Relaxed point defects in NaCa15Ir8Ta8O48 (P1)

Each is one defect in a periodic cell, named by the atoms that it adds and removes. Nearby atoms may have rearranged, and its site needn't be the most stable one. Unless it was free, the lattice is the bulk crystal's, which may come from another functional.

One O vacancy (Ca15Ir8NaO47Ta8, net moment 1 μB), relaxed in r2SCAN:
79
Lattice="-10.8578 -0.0031 -0.0688 5.3777 -5.5893 -7.719 -5.3809 -5.5988 7.7234" pbc="T T T"
Ta 2.659 -5.588 -7.723
O -3.296 -5.744 -5.877
Ca -5.591 -5.25 -5.895
O 2.13 -5.862 -5.817
Ca -0.098 -5.298 -5.815
O -6.505 -6.774 -4.316
O -7.045 -3.905 -4.268
O -1.076 -6.773 -4.24
O -1.615 -3.914 -4.225
Ir -2.739 -5.596 -3.9
Ir 2.691 -5.611 -3.862
O -4.388 -4.417 -3.574
O -3.843 -7.287 -3.545
O 1.599 -7.296 -3.508
O 1.059 -4.4 -3.5
Ca -8.262 -3.1 -2.057
Ca -8.227 -8.698 -2.007
O -5.969 -8.224 -2.015
Ca -5.374 -5.904 -1.998
Ca 0.038 -5.853 -2.01
Ca -2.776 -3.103 -1.969
O -5.968 -2.646 -2.019
O -0.502 -2.633 -1.976
Ca -2.736 -8.666 -1.948
O -0.418 -8.198 -1.93
O -7.725 -5.518 -1.918
O -2.213 -5.449 -1.932
O -9.228 -1.589 -0.477
O -4.351 -10.105 -0.367
O -9.687 -9.967 -0.428
O -3.797 -7.213 -0.419
O -9.758 -4.55 -0.413
O -4.302 -4.478 -0.441
O -3.798 -1.654 -0.421
Ir -10.652 -8.228 -0.103
Ir -10.846 -2.808 -0.077
Ta -8.122 -0.007 -0.05
Ir -5.449 -8.403 -0.041
Ta -2.74 -5.593 -0.013
Ta -8.072 -5.479 0.025
Ir -5.421 -2.804 -0.039
O -6.684 -6.797 0.267
O -1.057 -6.701 0.285
O -1.643 -3.967 0.35
O -7.115 -3.913 0.338
O -6.547 -1.121 0.329
O -1.085 -1.106 0.315
O -7.072 -9.578 0.362
O -1.782 -9.633 0.503
Ca -10.943 -5.293 1.808
O -4.914 -8.567 1.928
O -10.308 -8.478 1.866
Ca -2.637 -8.096 1.946
O -8.679 -5.771 1.854
O -3.112 -5.743 1.88
Na -5.413 -5.403 1.92
O -10.307 -2.981 1.902
O -4.919 -2.968 1.935
Ca -2.628 -2.53 1.924
Ca -8.026 -8.086 1.958
Ca -8.045 -2.461 1.989
O -11.885 -6.769 3.401
O -12.42 -3.915 3.442
O -6.495 -6.788 3.481
O -7.03 -3.872 3.584
Ta -10.826 -8.385 3.805
Ta -5.409 -8.36 3.826
Ir -13.526 -5.598 3.789
Ir -8.118 -5.592 3.845
Ta -5.372 -2.851 3.806
Ta -10.822 -2.814 3.806
O -9.221 -7.292 4.183
O -3.787 -7.282 4.183
O -9.758 -4.417 4.227
O -4.296 -4.417 4.284
Ca -10.726 -5.906 5.768
Ca -5.32 -5.884 5.816
O -13.011 -5.438 5.767
O -7.589 -5.418 5.808
